Relaxed structures: Cu2ZnGeS4

In Cu2ZnGeS4, one Cu atom in 8 (site 1 of 2) was replaced by Mn or Pd. All runs used one cell of 32 atoms, in which the atoms and the lattice relaxed.

Mn substituting for Cu (site 1 of 2) in Cu2ZnGeS4 (I-4), 1 in 8, spin-polarized, relaxed in r2SCAN (VASP):
{"group": "I-4", "cell": {"a": 7.559, "c": 21.188}, "sites": [["Cu", "2b", 0, 0, 0.5], ["Cu", "2c", 0, 0.5, 0.25], ["Cu", "2d", 0, 0.5, 0.75], ["Cu", "8g", 0.2471, 0.749, 0.374], ["Ge", "8g", 0.2454, 0.2474, 0.373], ["Mn", "2a", 0, 0, 0], ["S", "8g", 0.0009, 0.2526, 0.6877], ["S", "8g", 0.0012, 0.245, 0.4366], ["S", "8g", 0.0017, 0.255, 0.9345], ["S", "8g", 0.002, 0.7456, 0.1868], ["Zn", "4e", 0, 0, 0.2491], ["Zn", "4f", 0, 0.5, 0.0026]]}

Mn substituting for Cu (site 1 of 2) in Cu2ZnGeS4 (I-4), 1 in 8, spin-polarized, relaxed in PBEsol (GPAW):
{"group": "I-4", "cell": {"a": 7.496, "c": 21.128}, "sites": [["Cu", "2b", 0, 0, 0.5], ["Cu", "2c", 0, 0.5, 0.25], ["Cu", "2d", 0, 0.5, 0.75], ["Cu", "8g", 0.2483, 0.251, 0.1256], ["Ge", "8g", 0.247, 0.7521, 0.6264], ["Mn", "2a", 0, 0, 0], ["S", "8g", 0, 0.2443, 0.4367], ["S", "8g", 0.0004, 0.7491, 0.9364], ["S", "8g", 0.0008, 0.7452, 0.1871], ["S", "8g", 0.0033, 0.2533, 0.6879], ["Zn", "4e", 0, 0, 0.2492], ["Zn", "4f", 0, 0.5, 0.0027]]}

Pd substituting for Cu (site 1 of 2) in Cu2ZnGeS4 (I-4), 1 in 8, spin-polarized, relaxed in r2SCAN (VASP):
{"group": "I-4", "cell": {"a": 7.499, "c": 21.272}, "sites": [["Cu", "2b", 0, 0, 0.5], ["Cu", "2c", 0, 0.5, 0.25], ["Cu", "2d", 0, 0.5, 0.75], ["Cu", "8g", 0.2475, 0.7516, 0.3738], ["Ge", "8g", 0.2466, 0.75, 0.6257], ["Pd", "2a", 0, 0, 0], ["S", "8g", 0.0012, 0.2541, 0.9332], ["S", "8g", 0.0028, 0.7491, 0.6883], ["S", "8g", 0.005, 0.2456, 0.4364], ["S", "8g", 0.0051, 0.7445, 0.1859], ["Zn", "4e", 0, 0, 0.2477], ["Zn", "4f", 0, 0.5, 0.0003]]}

Pd substituting for Cu (site 1 of 2) in Cu2ZnGeS4 (I-4), 1 in 8, spin-polarized, relaxed in PBEsol (GPAW):
{"group": "I-4", "cell": {"a": 7.461, "c": 21.224}, "sites": [["Cu", "2b", 0, 0, 0.5], ["Cu", "2c", 0, 0.5, 0.25], ["Cu", "2d", 0, 0.5, 0.75], ["Cu", "8g", 0.2464, 0.7511, 0.3738], ["Ge", "8g", 0.2464, 0.7493, 0.6257], ["Pd", "2a", 0, 0, 0], ["S", "8g", 0.0004, 0.2514, 0.6887], ["S", "8g", 0.0022, 0.7474, 0.934], ["S", "8g", 0.0024, 0.7441, 0.1863], ["S", "8g", 0.0027, 0.2452, 0.4369], ["Zn", "4e", 0, 0, 0.2478], ["Zn", "4f", 0, 0.5, 0.0003]]}
